Relaxed surfaces of Sb4Te2S (R-3m)

Miller indices refer to the conventional cell with roughly a = 4.2 Å, c = 42.0 Å. A slab's termination, or an adsorbate's site, needn't be the most stable one. Unless it was free, the lattice is the bulk crystal's, which may come from another functional.

A (10-17) slab (6 S, 24 Sb and 12 Te atoms), relaxed in r2SCAN+rVV10 with the first 7 atoms held:
42
Lattice="4.1931 0 0 -2.0965 16.3498 0 0 0 32.8344" pbc="T T F"
Te 2.097 15.982 16.24
Sb 2.097 1.741 16.378
Sb 2.097 10.953 16.457
S 0 3.764 16.567
Sb 0 12.924 16.678
Sb 2.097 5.786 16.757
Te 0 7.895 16.895
Te 2.112 1.799 7.381
S -0.004 14.072 7.399
Sb -2.03 15.838 7.355
Sb 0.005 4.786 7.567
Sb 2.101 6.742 7.759
Te 2.1 11.61 9.794
Sb 0.003 13.59 9.847
S 2.113 15.99 9.819
Sb 2.114 1.678 10.143
Te 0.008 3.874 10.345
Sb 2.097 6.94 10.607
Sb 0.001 8.921 10.56
Te 0 14.03 13.195
Sb 2.098 15.993 13.323
Sb -0.002 9.164 13.412
Sb 2.095 11.129 13.548
Sb 0.002 3.866 13.733
Te 2.098 5.982 13.826
S 2.098 1.946 13.883
Sb -0.002 12.979 19.565
Sb 2.095 14.95 19.642
Sb -0.001 3.79 19.707
Te 2.096 1.659 19.754
Sb -0.004 7.956 19.822
Te 2.094 10.092 19.945
S 2.095 5.879 19.959
Sb 2.095 15.226 22.497
Sb 2.095 0.841 22.602
Sb 2.094 5.9 22.61
Te -0.002 3.826 22.719
S -0.003 7.945 22.77
Sb 2.093 10.328 22.898
Te -0.003 12.259 23.19
Sb -0.004 8.268 25.248
Te 2.094 6.464 25.842

A (10-17) slab (6 S, 24 Sb and 12 Te atoms), relaxed in r2SCAN+rVV10 with the first 7 atoms held:
42
Lattice="4.1931 0 0 -2.0965 16.3498 0 0 0 32.8344" pbc="T T F"
Te 2.097 15.982 16.24
Sb 2.097 1.741 16.378
Sb 2.097 10.953 16.457
S 0 3.764 16.567
Sb 0 12.924 16.678
Sb 2.097 5.786 16.757
Te 0 7.895 16.895
Te 2.134 1.807 7.383
S 0.001 14.068 7.398
Sb -1.941 15.842 7.355
Sb 0.016 4.795 7.551
Sb 2.111 6.748 7.749
Te 2.105 11.606 9.797
Sb 0.01 13.588 9.848
S 2.138 15.994 9.819
Sb 2.145 1.68 10.144
Te 0.024 3.877 10.339
Sb 2.102 6.931 10.599
Sb 0.006 8.912 10.573
Te 0.003 14.041 13.191
Sb 2.103 16.009 13.319
Sb 0.002 9.152 13.424
Sb 2.098 11.119 13.549
Sb 0.003 3.86 13.708
Te 2.098 5.974 13.814
S 2.097 1.94 13.874
Sb -0.001 12.988 19.561
Sb 2.095 14.959 19.637
Te 2.096 1.654 19.734
Sb 0 3.779 19.667
Sb 0 7.95 19.821
S 2.096 5.88 19.952
Te 2.096 10.088 19.953
Sb 2.095 15.234 22.496
Sb 2.095 0.844 22.607
Sb 2.096 5.887 22.593
Te -0.001 3.824 22.71
S -0.001 7.95 22.77
Sb 2.096 10.341 22.902
Te -0.001 12.275 23.189
Sb 0 8.275 25.234
Te 2.096 6.45 25.835

A (10-14) slab (12 S, 48 Sb and 24 Te atoms), relaxed in r2SCAN+rVV10 with the first 20 atoms held:
84
Lattice="8.3861 0 0 0 14.7975 0 0 0 34.8685" pbc="T T F"
Sb 0 3.126 15.223
Sb 4.193 3.126 15.223
Te 2.097 5.159 15.8
Te 6.29 5.159 15.8
Sb 0 8.24 16.014
Sb 4.193 8.24 16.014
Sb 2.097 10.121 16.643
Sb 6.29 10.121 16.643
Te 0 13.203 16.857
Te 4.193 13.203 16.857
Sb 2.097 0.439 17.434
Sb 6.29 0.439 17.434
S 0 2.376 18.044
S 4.193 2.376 18.044
Sb 2.097 4.314 18.654
Sb 6.29 4.314 18.654
Te 0 6.347 19.231
Te 4.193 6.347 19.231
Sb 2.097 9.429 19.445
Sb 6.29 9.429 19.445
Sb 0 11.712 7.345
S 1.854 13.205 7.784
S 6.533 13.205 7.784
Sb 0 0.524 8.409
Sb 4.193 0.715 8.452
Te 2.114 2.633 8.561
Te 6.272 2.633 8.561
Sb 0 5.419 9.427
Sb 4.193 5.392 9.445
Sb 2.107 7.313 9.848
Sb 6.279 7.313 9.848
Te 4.193 10.583 9.868
Te 0 10.558 10.075
Sb 2.18 12.518 10.484
Sb 6.206 12.518 10.484
S 0 0.026 10.869
S 4.193 14.768 10.881
Sb 2.081 1.986 11.677
Sb 6.305 1.986 11.677
Te 0 4.081 12.175
Te 4.193 4.084 12.17
Sb 2.106 7.071 12.692
Sb 6.28 7.071 12.692
Sb 0 8.949 13.224
Sb 4.193 8.979 13.204
Te 2.104 11.902 13.459
Te 6.282 11.902 13.459
Sb 0 13.909 13.981
Sb 4.193 13.952 13.987
S 2.106 1.221 14.194
S 6.28 1.221 14.194
Sb 0 11.324 19.996
Sb 4.193 11.32 20.006
Te 2.117 14.501 20.237
Te 6.269 14.501 20.237
Sb 4.193 1.652 20.831
Sb 0 1.771 20.859
S 1.959 3.636 21.542
S 6.427 3.636 21.542
Sb 0 5.431 22.052
Sb 4.193 5.484 22.305
Te 2.122 7.572 22.683
Te 6.264 7.572 22.683
Sb 0 10.7 22.818
Sb 4.193 10.684 22.825
Sb 2.102 12.61 23.303
Sb 6.284 12.61 23.303
Te 0 0.729 24.028
Te 4.193 0.735 24.122
Sb 2.145 2.879 24.578
Sb 6.241 2.879 24.578
S 4.193 4.808 24.78
S 0 4.792 24.994
Sb 2.115 7.181 25.53
Sb 6.271 7.181 25.53
Te 0 9.02 26.129
Te 4.193 9.055 26.148
Sb 2.068 12.294 26.138
Sb 6.319 12.294 26.138
Sb 0 14.252 26.621
Sb 4.193 14.151 26.68
Te 2.193 2.575 27.389
Te 6.193 2.575 27.389
Sb 0 4.32 27.444

A (20-25) slab (6 S, 24 Sb and 12 Te atoms), relaxed in r2SCAN+rVV10 with the first 17 atoms held:
42
Lattice="4.1931 0 0 -2.0965 28.6133 0 0 0 24.8075" pbc="T T F"
Te 0 18.49 10.569
S 2.097 0.768 10.689
Te 2.097 11.659 10.809
Sb 2.097 21.524 11.151
Sb 0 2.619 11.527
Sb 0 13.608 11.626
Sb 0 23.316 12.002
Te 2.097 4.568 12.344
S 2.097 15.459 12.464
Te 2.097 26.35 12.584
Sb 0 7.602 12.926
Sb 0 17.309 13.302
Sb 0 28.299 13.4
Sb 2.097 9.393 13.776
Te 2.097 19.258 14.118
S 0 1.536 14.238
Te 0 12.427 14.358
Te 0 10.907 7.181
S 2.105 28.297 7.497
Sb 0.009 19.896 8.01
Sb 2.096 12.593 8.08
Sb 2.098 1.366 8.263
Sb 2.105 21.86 8.344
Te 0.016 24.899 8.301
Te 0.015 3.503 8.828
Sb 2.112 26.61 9.232
S 0.002 14.692 9.388
Sb 2.098 6.137 9.802
Sb 2.094 16.503 9.798
Sb 0.003 8.106 10.176
Sb -0.028 22.892 14.783
Sb 2.097 14.41 15.137
Sb 2.064 24.867 15.118
Sb 2.148 3.629 15.506
S 0 16.23 15.537
Te -0.162 27.618 16.192
Sb 3.58 1.258 16.638
Sb 2.102 9.022 16.58
Te 0.045 5.065 16.801
Sb 2.097 18.32 16.844
Sb 0.006 10.982 16.91
Te 0 20.015 17.731

A (1 0 -1 31) slab (9 S, 36 Sb and 18 Te atoms), relaxed in r2SCAN+rVV10 with the first 35 atoms held:
63
Lattice="4.1931 0 0 -2.0965 40.044 0 0 0 29.0372" pbc="T T F"
Sb 0 30.283 11.458
Sb 0 4.313 11.821
Te 2.097 39.215 11.753
S 0 9.42 11.983
Sb 0 14.526 12.145
Te 0 19.668 12.212
Sb 2.097 28.6 12.507
Sb 2.097 33.686 12.726
Te 2.097 2.574 13.021
Sb 2.097 7.716 13.089
S 2.097 12.822 13.251
Sb 2.097 17.929 13.413
Te 2.097 23.071 13.48
Sb 0 32.003 13.775
Sb 0 37.089 13.994
Te 0 5.977 14.289
Sb 0 11.118 14.357
S 0 16.225 14.519
Sb 0 21.332 14.681
Te 0 26.474 14.748
Sb 2.097 35.406 15.043
Sb 0 0.447 15.262
Te 2.097 9.379 15.557
Sb 2.097 14.521 15.625
S 2.097 19.628 15.787
Sb 2.097 24.734 15.949
Te 2.097 29.876 16.016
Sb 0 38.808 16.311
Sb 2.097 3.85 16.53
Te 0 12.782 16.825
Sb 0 17.924 16.893
S 0 23.03 17.055
Sb 0 28.137 17.217
Te 0 33.279 17.284
Sb 0 2.167 17.58
Te 0 6.142 7.11
Sb 2.097 20.016 8.046
Sb 2.097 4.353 8.395
Te 2.097 9.536 8.374
Sb 0 18.358 8.942
Sb 0 23.497 9.101
Sb 0 7.779 9.446
S 0 2.925 9.621
Te 0 12.875 9.685
Sb 2.097 21.891 10.229
Sb 2.097 26.923 10.186
S 2.097 5.826 10.438
Sb 2.097 0.831 10.744
Sb 2.097 11.152 10.893
Te 2.097 16.259 10.958
Sb 0 25.31 11.322
Sb 0 7.278 17.256
Te 2.097 16.189 18.078
Sb 2.097 21.316 18.153
Sb 2.097 31.611 18.296
Sb 2.097 5.818 18.556
S 2.097 26.589 18.599
Te 0 19.582 19.349
S 0 29.553 19.456
Sb 0 24.653 19.597
Sb 2.097 28.082 20.615
Te 2.097 22.894 20.678
Te 0 26.294 21.927

A (20-25) slab (12 S, 48 Sb and 24 Te atoms), relaxed in r2SCAN+rVV10 with the first 34 atoms held:
84
Lattice="4.1931 0 0 0 57.2266 0 0 0 24.9274" pbc="T T F"
Te 0 18.49 10.569
Te 2.097 47.104 10.569
S 2.097 0.768 10.689
S 0 29.381 10.689
Te 2.097 11.659 10.809
Te 0 40.272 10.809
Sb 2.097 21.524 11.151
Sb 0 50.137 11.151
Sb 0 2.619 11.527
Sb 2.097 31.232 11.527
Sb 0 13.608 11.626
Sb 2.097 42.221 11.626
Sb 0 23.316 12.002
Sb 2.097 51.929 12.002
Te 2.097 4.568 12.344
Te 0 33.181 12.344
S 2.097 15.459 12.464
S 0 44.072 12.464
Te 2.097 26.35 12.584
Te 0 54.963 12.584
Sb 0 7.602 12.926
Sb 2.097 36.215 12.926
Sb 0 17.309 13.302
Sb 2.097 45.923 13.302
Sb 0 28.299 13.4
Sb 2.097 56.912 13.4
Sb 2.097 9.393 13.776
Sb 0 38.007 13.776
Te 2.097 19.258 14.118
Te 0 47.872 14.118
S 0 1.536 14.238
S 2.097 30.149 14.238
Te 0 12.427 14.358
Te 2.097 41.041 14.358
Te 0 10.907 7.181
Te 2.097 39.476 7.222
S 0 56.901 7.505
Sb 0 19.938 8.014
Sb 2.097 48.487 8.005
Sb 2.097 12.593 8.08
Sb 0 41.187 8.078
Sb 0 29.835 8.168
Te 2.097 53.486 8.24
Sb 2.097 1.355 8.254
Sb 2.097 21.898 8.349
Sb 0 50.451 8.342
Te 2.097 31.818 8.446
Te 0 25.582 8.717
Te 0 3.49 8.811
Sb 0 55.177 9.207
S 0 14.696 9.39
S 2.097 43.298 9.389
Sb 2.097 27.33 9.536
Sb 0 34.705 9.697
Sb 2.097 6.109 9.839
Sb 2.097 16.506 9.789
Sb 0 45.113 9.803
Sb 2.097 36.623 10.114
Sb 0 8.093 10.168
Sb 0 22.908 14.814
Sb 2.097 51.438 14.76
Sb 2.097 14.417 15.124
Sb 0 43.025 15.138
Sb 0 53.422 15.088
Sb 2.097 24.826 15.231
Sb 0 32.201 15.391
S 0 16.233 15.539
S 2.097 44.835 15.537
Sb 2.097 4.354 15.72
Te 2.097 56.041 16.116
Te 2.097 33.949 16.21
Te 0 27.713 16.481
Sb 2.097 9.08 16.586
Sb 0 37.633 16.579
Sb 0 0.949 16.673
Te 0 6.045 16.687
Sb 2.097 18.343 16.85
Sb 2.097 29.696 16.759
Sb 0 46.937 16.848
Sb 0 11.043 16.922
Sb 2.097 39.593 16.914
S 2.097 2.63 17.423
Te 0 20.055 17.706
Te 2.097 48.624 17.746

A (2 1 -3 13) slab (9 S, 36 Sb and 18 Te atoms), relaxed in r2SCAN+rVV10 with the first 21 atoms held:
63
Lattice="11.0938 0 0 -2.3772 15.1952 0 0 0 25.3331" pbc="T T F"
Te 1.585 2.379 10.929
Sb 10.301 0.606 11.186
Sb 2.377 7.336 11.307
S 5.547 14.121 11.404
Sb 0 5.711 11.501
Sb 3.17 12.441 11.621
Te 0.792 10.667 11.878
Te 8.717 2.916 12.192
Sb 6.339 1.143 12.449
Sb 9.509 7.873 12.57
S 1.585 14.658 12.667
Sb 7.132 6.248 12.764
Sb -0.792 12.978 12.884
Te 7.924 11.205 13.141
Te 4.754 3.453 13.455
Sb 2.377 1.68 13.712
Sb 5.547 8.41 13.833
S 0 0 13.93
Sb 3.17 6.785 14.027
Sb 6.339 13.515 14.147
Te 3.962 11.742 14.404
Te 2.588 0.661 7.171
Sb -2.128 14.304 7.499
Sb 2.998 5.846 7.666
Sb 0.91 4.007 7.938
S 6.314 12.484 7.911
Te 1.511 8.661 8.094
Sb 3.801 10.462 8.059
Te 9.486 1.155 8.322
S 2.623 12.466 8.649
Sb 4.907 14.418 8.676
Sb -0.916 5.989 8.828
Sb -0.019 10.926 9.128
Te 8.665 9.449 9.199
Sb 7.991 4.233 9.442
Te 5.54 1.812 9.776
S -1.717 13.597 9.829
Sb 3.19 0.164 9.89
Sb 6.422 6.574 10.021
Sb 7.177 11.721 10.117
Sb 3.936 5.165 10.248
Te 4.768 10.023 10.765
Te 0.779 4.097 14.568
Sb 1.611 8.956 15.085
Sb 9.464 2.4 15.216
Sb -0.875 7.547 15.312
Sb 2.357 13.957 15.443
S 7.264 0.524 15.504
Te 0.007 12.309 15.557
Sb 8.65 9.888 15.891
Te 7.976 4.672 16.134
Sb 5.566 3.195 16.205
Sb 6.463 8.131 16.505
S 2.924 1.655 16.685
Sb -1.737 14.898 16.657
Te 7.155 12.966 17.011
Te 4.036 5.46 17.239
Sb 1.746 3.659 17.274
S 10.327 1.637 17.422
Sb 4.637 10.114 17.395
Sb 2.549 8.274 17.667
Sb 5.298 15.012 17.834
Te 2.959 13.46 18.162

A (2 1 -3 13) slab (9 S, 36 Sb and 18 Te atoms), relaxed in r2SCAN+rVV10 with the first 21 atoms held:
63
Lattice="11.0938 0 0 -2.3772 15.1952 0 0 0 25.3331" pbc="T T F"
Te 1.585 2.379 10.929
Sb 10.301 0.606 11.186
Sb 2.377 7.336 11.307
S 5.547 14.121 11.404
Sb 0 5.711 11.501
Sb 3.17 12.441 11.621
Te 0.792 10.667 11.878
Te 8.717 2.916 12.192
Sb 6.339 1.143 12.449
Sb 9.509 7.873 12.57
S 1.585 14.658 12.667
Sb 7.132 6.248 12.764
Sb -0.792 12.978 12.884
Te 7.924 11.205 13.141
Te 4.754 3.453 13.455
Sb 2.377 1.68 13.712
Sb 5.547 8.41 13.833
S 0 0 13.93
Sb 3.17 6.785 14.027
Sb 6.339 13.515 14.147
Te 3.962 11.742 14.404
Te 2.52 0.738 7.184
Sb 0.816 4.216 7.31
Sb -2.139 14.302 7.512
Sb 3.348 5.112 7.563
S 6.317 12.515 7.908
Te 1.469 8.793 8.12
Sb 3.742 10.549 8.08
Te 9.512 1.188 8.347
S 2.609 12.576 8.737
Sb 4.918 14.454 8.694
Sb -0.845 5.93 8.83
Sb -0.029 10.956 9.099
Te 8.661 9.44 9.198
Sb 8.017 4.216 9.426
Te 5.551 1.826 9.773
S -1.725 13.618 9.846
Sb 3.18 0.196 9.871
Sb 6.41 6.539 10.015
Sb 7.184 11.717 10.099
Sb 3.902 5.148 10.309
Te 4.766 10.027 10.738
Te 0.781 4.094 14.596
Sb 1.645 8.973 15.024
Sb 9.457 2.404 15.234
Sb -0.864 7.582 15.318
S 7.272 0.503 15.487
Sb 2.367 13.924 15.463
Te -0.004 12.295 15.56
Sb 8.623 9.905 15.907
Te 7.979 4.681 16.135
Sb 5.576 3.165 16.234
Sb 6.392 8.19 16.503
S 2.938 1.545 16.596
Sb -1.749 14.862 16.639
Te 7.128 12.933 16.987
Te 4.078 5.328 17.213
Sb 1.805 3.572 17.254
S 10.324 1.606 17.425
Sb 2.199 9.009 17.77
Sb 5.308 15.014 17.821
Sb 4.731 9.905 18.023
Te 3.027 13.383 18.149

A (1 1 -2 15) slab (7 S, 28 Sb and 14 Te atoms), relaxed in r2SCAN+rVV10 with the first 19 atoms held:
49
Lattice="7.2626 0 0 -1.2104 17.4759 0 0 0 25.7427" pbc="T T F"
Sb 1.21 11.123 10.826
Te 0 14.655 10.854
S 2.421 1.128 11.194
Te 3.631 5.076 11.534
Sb 2.421 8.608 11.561
Sb 2.421 16.041 11.893
Sb 4.842 2.433 12.172
Sb 4.842 9.865 12.504
Te 3.631 13.397 12.531
S 4.842 17.346 12.871
Te 0 3.819 13.211
Sb 6.052 7.351 13.239
Sb 6.052 14.783 13.57
Sb 1.21 1.175 13.85
Sb 1.21 8.608 14.181
Te 0 12.14 14.209
S 1.21 16.088 14.549
Te 3.631 2.561 14.889
Sb 2.421 6.093 14.916
Te 0.992 0.086 7.471
Sb 1.282 6.438 7.469
S 2.269 4.259 7.742
Sb 0.288 13.678 8.128
Te 3.688 7.765 8.186
Sb 2.275 11.552 8.238
Sb 3.365 1.062 8.541
Sb 4.579 5.147 8.813
Te 3.499 16.107 8.996
Sb 4.925 12.61 9.348
S 5.989 2.355 9.885
Sb 6.008 9.998 9.867
Te -0.075 6.419 10.021
Sb 5.935 17.417 10.08
Sb 1.105 3.729 10.509
Sb 2.526 13.487 15.233
Te 3.706 10.796 15.722
Sb 3.749 17.275 15.662
Sb 4.886 7.218 15.876
S 4.904 14.861 15.857
Sb 5.969 4.606 16.394
Te 0.133 1.109 16.746
Sb 6.314 12.069 16.93
Sb 0.266 16.154 17.202
Sb 1.356 5.664 17.504
Sb 3.343 3.538 17.615
Te -0.057 9.451 17.557
S 1.362 12.957 18.001
Sb 2.349 10.778 18.274
Te 2.639 17.13 18.272

A (1 0 -1 34) slab (9 S, 36 Sb and 18 Te atoms), relaxed in r2SCAN+rVV10 with the first 35 atoms held:
63
Lattice="4.1931 0 0 0 43.4653 0 0 0 28.4376" pbc="T T F"
Te 0 19.333 11.813
Sb 2.097 28.27 11.848
Sb 0 3.974 11.87
S 0 9.083 11.882
Sb 0 14.192 11.895
Sb 2.097 33.36 11.917
Te 0 42.297 11.952
Sb 2.097 7.412 13.038
Te 2.097 22.772 12.981
Sb 0 31.709 13.016
Te 2.097 2.27 13.12
S 2.097 12.521 13.051
Sb 2.097 17.63 13.064
Sb 0 36.799 13.085
Te 0 26.21 14.149
Sb 0 10.85 14.206
S 0 15.959 14.219
Sb 0 21.068 14.232
Sb 2.097 35.147 14.184
Te 0 5.708 14.288
Sb 2.097 40.237 14.254
Te 2.097 29.648 15.317
Sb 0 0.21 15.422
Sb 2.097 14.288 15.374
S 2.097 19.397 15.387
Sb 2.097 24.507 15.4
Sb 0 38.585 15.352
Te 2.097 9.147 15.457
Sb 0 17.727 16.542
Te 0 33.086 16.486
Sb 2.097 42.023 16.52
Sb 2.097 3.648 16.59
Te 0 12.585 16.625
S 0 22.836 16.555
Sb 0 27.945 16.568
Te 0 5.68 7.107
Sb 2.097 19.565 7.649
Te 2.097 9.128 8.249
Sb 2.097 3.932 8.494
Sb 0 17.954 8.634
Sb 0 23.072 8.593
Sb 0 7.403 9.365
Te 0 12.478 9.486
Sb 2.097 26.524 9.578
S 0 2.471 9.662
Sb 2.097 21.506 9.775
S 2.097 5.487 10.454
Sb 2.097 10.783 10.746
Te 2.097 15.88 10.66
Sb 0 29.921 10.743
Sb 0 24.946 10.761
Sb 2.097 0.461 10.874
Sb 2.097 31.451 17.546
Sb 0 2.069 17.582
Sb 2.097 21.159 17.709
Te 2.097 16.022 17.778
S 2.097 26.435 17.999
S 0 29.42 18.768
Te 0 19.454 18.95
Sb 0 24.536 19.049
Sb 2.097 27.991 19.968
Te 2.097 22.806 20.183
Te 0 26.239 21.333

A (2 1 -3 10) slab (8 S, 32 Sb and 16 Te atoms), relaxed in r2SCAN+rVV10 with the first 21 atoms held:
56
Lattice="11.0938 0 0 1.5848 14.7124 0 0 0 24.2666" pbc="T T F"
Te 6.339 0.921 10.252
S 3.17 12.152 10.428
Sb 5.547 13.844 10.356
Sb 11.886 10.459 10.501
Te 9.509 8.67 10.604
Sb 4.754 4.191 11.107
Sb 7.132 5.827 11.053
Te 2.377 1.347 11.556
S 10.301 12.578 11.733
Sb 1.585 14.271 11.66
Sb 7.924 10.886 11.805
Te 5.547 9.097 11.909
Sb 0.792 4.618 12.412
Sb 3.17 6.253 12.358
Te 9.509 1.774 12.861
S 6.339 13.005 13.037
Sb 8.717 14.698 12.964
Sb 3.962 11.312 13.109
Te 1.585 9.524 13.213
Sb 7.924 5.045 13.716
Sb 10.301 6.68 13.662
Sb 7.667 4.888 7.394
Sb 5.736 2.9 7.494
Te 4.966 14.467 7.681
Te 6.254 7.594 7.93
Sb 2.581 12.972 7.872
Sb 8.615 9.358 7.983
S 11.097 11.263 8.198
Sb 3.792 4.692 8.463
S 7.423 11.319 8.688
Sb 1.687 2.777 8.821
Te 10.376 0.262 8.899
Sb 9.631 13.044 9.128
Sb 4.657 9.734 9.232
Te 2.286 8.266 9.297
Sb 11.256 5.083 9.67
Sb 8.716 3.758 9.786
Te 5.48 2.282 14.108
Te 8.724 9.91 14.387
Sb 11.089 11.601 14.503
Sb 2.999 0.778 14.58
S 2.505 13.248 14.607
Sb 6.483 7.198 14.843
Sb 4.054 5.795 15.029
Sb 6.945 12.496 15.519
Sb 10.401 1.503 15.646
Te 1.467 3.363 15.707
Sb 2.285 7.878 15.898
Te 4.803 10.396 15.873
S 9.287 14.332 15.887
Sb 11.208 6.02 16.251
S 5.527 14.287 16.568
Sb 6.485 1.511 16.717
Te 8.68 3.363 16.762
Sb 3.017 12.388 16.885
Te 11.702 10.863 17.121

A (2 1 -3 10) slab (16 S, 64 Sb and 32 Te atoms), relaxed in r2SCAN+rVV10 with the first 42 atoms held:
112
Lattice="14.7975 0 0 -2.3763 22.0599 0 0 0 24.7156" pbc="T T F"
Sb 7.052 5.542 10.428
Sb 5.864 16.572 10.428
Te 3.971 7.601 10.877
Te 2.782 18.631 10.877
Sb 1.938 9.773 10.981
Sb 0.75 20.803 10.981
S 1.188 0.925 11.053
Sb 14.048 3.107 11.126
S 0 11.955 11.053
Sb 12.86 14.137 11.126
Te 12.015 5.279 11.23
Te 10.827 16.309 11.23
Sb 8.933 7.338 11.679
Sb 7.052 9.527 11.733
Sb 7.745 18.368 11.679
Sb 5.864 20.557 11.733
Te 5.159 0.556 12.181
Te 3.971 11.586 12.181
Sb 3.126 2.728 12.285
Sb 1.938 13.758 12.285
S 1.188 4.91 12.358
Sb -0.75 7.092 12.43
S 0 15.94 12.358
Sb -1.938 18.122 12.43
Te 12.015 9.264 12.534
Te 10.827 20.294 12.534
Sb 10.121 0.293 12.983
Sb 8.24 2.482 13.037
Sb 8.933 11.323 12.983
Sb 7.052 13.512 13.037
Te 5.159 4.541 13.486
Te 3.971 15.571 13.486
Sb 3.126 6.713 13.59
Sb 1.938 17.743 13.59
Sb 0.439 0.047 13.735
S 1.188 8.895 13.662
Sb -0.75 11.077 13.735
S 0 19.925 13.662
Te 13.203 2.219 13.839
Te 12.015 13.249 13.839
Sb 10.121 4.278 14.288
Sb 8.933 15.308 14.288
Te 10.745 4.378 7.277
Te 9.563 15.336 7.285
Sb 12.749 2.307 7.42
Sb 11.622 13.428 7.504
S -2.35 22.022 7.559
Sb 6.592 17.631 7.89
Sb 7.945 6.713 8.006
Sb 5.848 8.535 8.045
Sb 4.522 19.523 8.062
Te 1.412 21.437 8.325
S -0.345 3.725 8.377
Te 2.599 10.496 8.36
S -1.542 14.945 8.424
Te 9.116 19.209 8.391
Sb 12.5 6.132 8.514
Sb 11.226 17.225 8.52
Sb 1.832 1.471 8.59
Te 10.574 8.289 8.555
Sb 0.714 12.625 8.679
Sb 7.492 10.567 9.063
Sb 6.17 21.566 9.081
Te 2.606 14.681 9.23
Sb 5.569 12.625 9.267
Te 4.05 3.741 9.415
Sb 11.397 21.042 9.525
Sb 6.471 1.453 9.614
Sb 0.754 16.906 9.716
Sb 2.102 5.72 9.763
Sb 12.736 9.966 9.83
Te 11.943 1.259 10.011
Te 10.797 12.292 10.058
S -1.236 19.038 10.141
S -0.094 8.024 10.172
Sb 8.701 3.195 10.306
Sb 7.599 14.296 10.315
Sb 8.387 6.554 14.401
Sb 7.285 17.655 14.41
S 1.283 12.825 14.544
S 2.424 1.812 14.575
Te 5.189 8.558 14.658
Te 4.043 19.591 14.704
Sb 3.25 10.884 14.886
Sb 0.435 3.944 14.999
Sb -0.914 15.13 14.953
Sb 9.515 19.397 15.102
Sb 2.212 21.868 15.191
Te 11.936 17.109 15.301
Sb 10.417 8.225 15.449
Te 13.38 6.168 15.486
Sb 7.439 21.344 15.635
Sb 8.494 10.283 15.653
Sb 0.475 8.225 16.037
Sb -0.643 19.379 16.126
Sb 4.759 3.625 16.196
Te 5.412 12.561 16.161
Sb 3.485 14.718 16.201
Te 6.869 1.641 16.325
S 2.73 5.904 16.292
S 1.534 17.124 16.339
Te 13.386 10.354 16.356
Te 12.197 21.473 16.391
Sb 11.464 1.327 16.653
Sb 10.137 12.314 16.671
Sb 8.041 14.136 16.71
Sb 9.394 3.219 16.826
Sb 4.364 7.422 17.212
S 1.161 20.888 17.157
Sb 3.236 18.542 17.296
Te 6.423 5.514 17.431
Te 5.241 16.472 17.439

A (11-29) slab (6 S, 24 Sb and 12 Te atoms), relaxed in r2SCAN+rVV10 with the first 16 atoms held:
42
Lattice="7.2626 0 0 -1.2104 15.3324 0 0 0 25.2199" pbc="T T F"
Te 1.21 2.208 10.432
S 6.052 13.612 10.964
Te 4.842 9.685 11.496
Sb 3.631 4.8 11.598
Sb 1.21 15.1 11.633
Sb 6.052 6.233 12.242
Sb 0 11.264 12.207
Te 4.842 1.348 12.344
S 2.421 12.752 12.876
Te 1.21 8.825 13.408
Sb 0 3.94 13.51
Sb 4.842 14.24 13.545
Sb 3.631 10.404 14.119
Sb 2.421 5.373 14.154
Te 1.21 0.487 14.256
S 6.052 11.892 14.788
S -1.201 15.266 7.444
Te 4.608 11.532 7.663
Sb 2.32 1.459 7.909
Sb 3.759 5.942 7.878
Te 4.836 3.221 8.273
Sb 5.925 7.63 8.449
Sb -0.475 13.163 8.505
S 2.278 14.882 8.869
Sb 5.942 0.806 9.631
Sb 0.009 5.529 9.71
Te 1.12 10.389 9.713
Sb 2.435 6.974 10.194
Sb 3.481 11.928 10.189
Te 4.907 7.853 15.084
Sb 1.291 13.436 15.444
Sb 3.517 3.245 15.8
Sb 6.341 4.596 16.133
Sb 0.19 9.307 16.068
Te 3.799 14.726 16.273
S 2.492 10.366 16.88
Sb 5.313 12.331 17.142
Sb 0.858 2.66 17.227
Te 1.265 6.757 17.315
Sb 3.642 8.324 17.61
Te 0.166 13.878 18.051
Sb 2.822 4.417 18.289
